Relaxed surfaces of V3O5 (P2/c)

Miller indices refer to the conventional cell with roughly a = 9.9 Å, b = 5.0 Å, c = 7.0 Å, beta = 109.5°. A slab's termination, or an adsorbate's site, needn't be the most stable one. Unless it was free, the lattice is the bulk crystal's, which may come from another functional.

A (001) slab with H added as an adsorbate (1 H, 80 O and 48 V atoms, net moment 81 μB), relaxed in r2SCAN+U with the first 34 atoms held:
129
Lattice="9.8623 0 0 0 10.1667 0 0 0 27.7114" pbc="T T F"
O 5.301 8.577 6.187
O 0.368 9.176 6.198
O 1.244 1.725 6.789
O 6.171 5.886 6.825
O 6.504 0.712 6.939
O 1.583 6.893 6.919
V 9.515 7.646 7.135
V 4.589 10.126 7.13
O 2.728 4.317 7.248
O 7.652 3.295 7.259
V 9.343 2.451 7.385
V 4.415 5.161 7.423
O 2.842 9.417 7.436
O 4.231 1.849 7.51
O 9.172 5.76 7.484
V 5.88 7.648 7.478
O 7.756 8.35 7.466
V 0.962 10.141 7.469
V 6.046 2.406 7.864
V 1.121 5.199 7.861
O 9.088 0.698 7.96
O 4.158 6.919 7.988
V 2.476 2.525 8.111
V 7.411 5.079 8.136
V 2.483 7.733 8.204
V 7.434 10.025 8.219
O 0.557 3.39 8.603
O 5.513 4.221 8.633
O 0.583 8.467 8.633
O 5.533 9.293 8.653
O 1.669 0.959 9.27
O 6.572 6.6 9.344
O 6.57 1.521 9.418
O 1.691 6.086 9.395
O 2.721 3.347 10.006
O 7.692 4.325 10.021
O 2.695 8.438 10.054
O 7.664 9.419 10.057
V 0.795 2.51 10.372
V 5.7 5.123 10.401
V 0.769 7.64 10.427
V 5.667 10.151 10.43
O 4.145 0.772 10.707
O 8.975 1.753 10.812
O 4.147 5.824 10.756
O 8.969 6.824 10.779
V 2.242 0.036 10.896
V 7.181 7.626 10.92
V 7.195 2.569 11.011
V 2.291 5.048 11.015
O 5.423 3.372 11.171
O 0.4 4.326 11.192
O 5.404 8.435 11.187
O 0.371 9.44 11.205
V 3.755 2.581 11.529
V 8.73 5.062 11.515
V 8.709 0.01 11.557
V 3.734 7.645 11.559
O 6.7 0.771 11.896
O 1.827 1.736 11.852
O 6.723 5.87 11.865
O 1.81 6.822 11.885
O 7.788 3.606 12.612
O 2.852 4.144 12.639
O 7.776 8.685 12.594
O 2.852 9.229 12.577
O 8.84 0.781 13.346
O 3.893 1.744 13.333
O 8.862 5.859 13.31
O 3.877 6.821 13.36
V 1.972 2.563 13.657
V 6.854 5.097 13.653
V 1.951 7.665 13.687
V 6.835 10.146 13.69
O 0.3 3.353 14.023
O 5.333 4.36 14.013
O 0.281 8.451 14.043
O 5.301 9.413 14.025
V 8.366 7.655 14.196
V 3.412 10.137 14.203
V 8.381 2.543 14.274
V 3.46 5.123 14.321
O 6.594 1.742 14.423
O 6.588 6.839 14.4
O 1.551 0.746 14.464
O 1.558 5.858 14.508
V 0.002 0.028 14.817
V 4.938 2.56 14.795
V 0.029 5.075 14.767
V 4.904 7.598 14.841
O 3.01 3.358 15.161
O 7.908 4.333 15.157
O 2.98 8.433 15.205
O 7.877 9.401 15.19
O 4.009 1.007 15.824
O 8.995 6.604 15.794
O 8.984 1.518 15.856
O 4.025 6.064 15.934
O 5.129 3.39 16.586
O 0.186 4.224 16.557
O 5.145 8.479 16.615
O 0.197 9.301 16.589
V 3.236 2.645 17.014
V 8.123 4.947 16.994
V 3.233 7.618 17.116
V 8.137 10.127 17.077
O 6.471 5.78 17.23
O 1.571 1.864 17.278
V 4.586 0.119 17.357
V 9.52 7.482 17.355
V 9.614 2.505 17.569
O 6.406 0.679 17.691
V 4.751 5.034 17.748
V 1.272 0.107 17.82
O 7.794 3.288 17.806
O 2.901 4.326 17.755
O 1.464 6.932 17.763
V 6.21 7.525 17.829
V 1.142 5.047 18.023
O 7.911 8.358 17.966
O 2.959 9.406 17.957
V 6.033 2.56 18.118
O 4.155 1.812 18.326
O 9.037 5.787 18.276
O 9.367 0.789 18.378
O 4.457 6.803 18.424
O 5.356 4.132 19.053
O 0.483 3.613 19.192
H 9.567 3.894 19.687

A (001) slab (80 O and 48 V atoms, net moment 80 μB), relaxed in r2SCAN+U with the first 34 atoms held:
128
Lattice="9.8623 0 0 0 10.1667 0 0 0 27.7114" pbc="T T F"
O 5.301 8.577 6.187
O 0.368 9.176 6.198
O 1.244 1.725 6.789
O 6.171 5.886 6.825
O 6.504 0.712 6.939
O 1.583 6.893 6.919
V 9.515 7.646 7.135
V 4.589 10.126 7.13
O 2.728 4.317 7.248
O 7.652 3.295 7.259
V 9.343 2.451 7.385
V 4.415 5.161 7.423
O 2.842 9.417 7.436
O 4.231 1.849 7.51
O 9.172 5.76 7.484
V 5.88 7.648 7.478
O 7.756 8.35 7.466
V 0.962 10.141 7.469
V 6.046 2.406 7.864
V 1.121 5.199 7.861
O 9.088 0.698 7.96
O 4.158 6.919 7.988
V 2.476 2.525 8.111
V 7.411 5.079 8.136
V 2.483 7.733 8.204
V 7.434 10.025 8.219
O 0.557 3.39 8.603
O 5.513 4.221 8.633
O 0.583 8.467 8.633
O 5.533 9.293 8.653
O 1.669 0.959 9.27
O 6.572 6.6 9.344
O 6.57 1.521 9.418
O 1.691 6.086 9.395
O 2.72 3.348 10.004
O 7.691 4.326 10.023
O 2.695 8.436 10.055
O 7.664 9.418 10.057
V 0.791 2.51 10.37
V 5.703 5.123 10.402
V 0.77 7.64 10.428
V 5.667 10.15 10.43
O 4.144 0.771 10.702
O 8.975 1.752 10.809
O 4.149 5.824 10.76
O 8.97 6.824 10.783
V 2.241 0.033 10.894
V 7.183 7.626 10.921
V 7.196 2.57 11.014
V 2.29 5.052 11.011
O 5.422 3.37 11.17
O 0.401 4.326 11.191
O 5.403 8.434 11.187
O 0.37 9.44 11.205
V 3.753 2.579 11.52
V 8.732 5.061 11.522
V 8.707 0.01 11.558
V 3.735 7.645 11.564
O 1.824 1.736 11.847
O 6.7 0.769 11.896
O 6.726 5.871 11.866
O 1.814 6.823 11.887
O 7.789 3.604 12.613
O 2.851 4.144 12.636
O 7.775 8.684 12.597
O 2.85 9.226 12.576
O 8.839 0.785 13.343
O 3.888 1.736 13.32
O 8.862 5.857 13.314
O 3.879 6.829 13.372
V 1.962 2.558 13.649
V 6.858 5.099 13.653
V 1.946 7.666 13.691
V 6.834 10.139 13.691
O 0.299 3.352 14.025
O 5.33 4.356 14.007
O 0.277 8.449 14.043
O 5.3 9.407 14.026
V 8.365 7.649 14.203
V 3.41 10.129 14.202
V 8.382 2.541 14.29
V 3.46 5.122 14.295
O 6.593 1.738 14.424
O 6.581 6.835 14.406
O 1.554 0.738 14.453
O 1.558 5.856 14.502
V 9.859 0.037 14.811
V 4.929 2.545 14.765
V 0.035 5.07 14.787
V 4.909 7.607 14.867
O 7.902 4.339 15.143
O 3.007 3.352 15.156
O 2.981 8.434 15.213
O 7.869 9.408 15.188
O 4.019 1.004 15.809
O 8.992 6.601 15.796
O 8.997 1.51 15.856
O 4.026 6.051 15.948
O 5.121 3.385 16.569
O 0.17 4.208 16.556
O 5.15 8.477 16.639
O 0.187 9.297 16.578
V 3.178 2.657 16.986
V 8.125 4.929 16.989
V 3.227 7.645 17.138
V 8.143 10.161 17.09
O 1.529 1.83 17.21
O 6.499 5.784 17.259
V 4.616 0.138 17.353
V 9.507 7.487 17.358
V 4.679 5.121 17.62
V 9.66 2.56 17.724
O 7.789 3.229 17.673
O 1.461 6.933 17.711
V 1.276 0.075 17.787
O 6.407 0.75 17.775
O 2.83 4.308 17.794
V 6.208 7.493 17.884
O 7.887 8.387 17.948
O 2.985 9.431 17.967
V 5.964 2.651 18.085
V 1.09 5.041 18.095
O 4.119 1.83 18.27
O 9.051 5.785 18.282
O 9.389 0.797 18.388
O 4.43 6.835 18.458
O 0.37 3.478 19.022
O 5.523 3.954 19.045
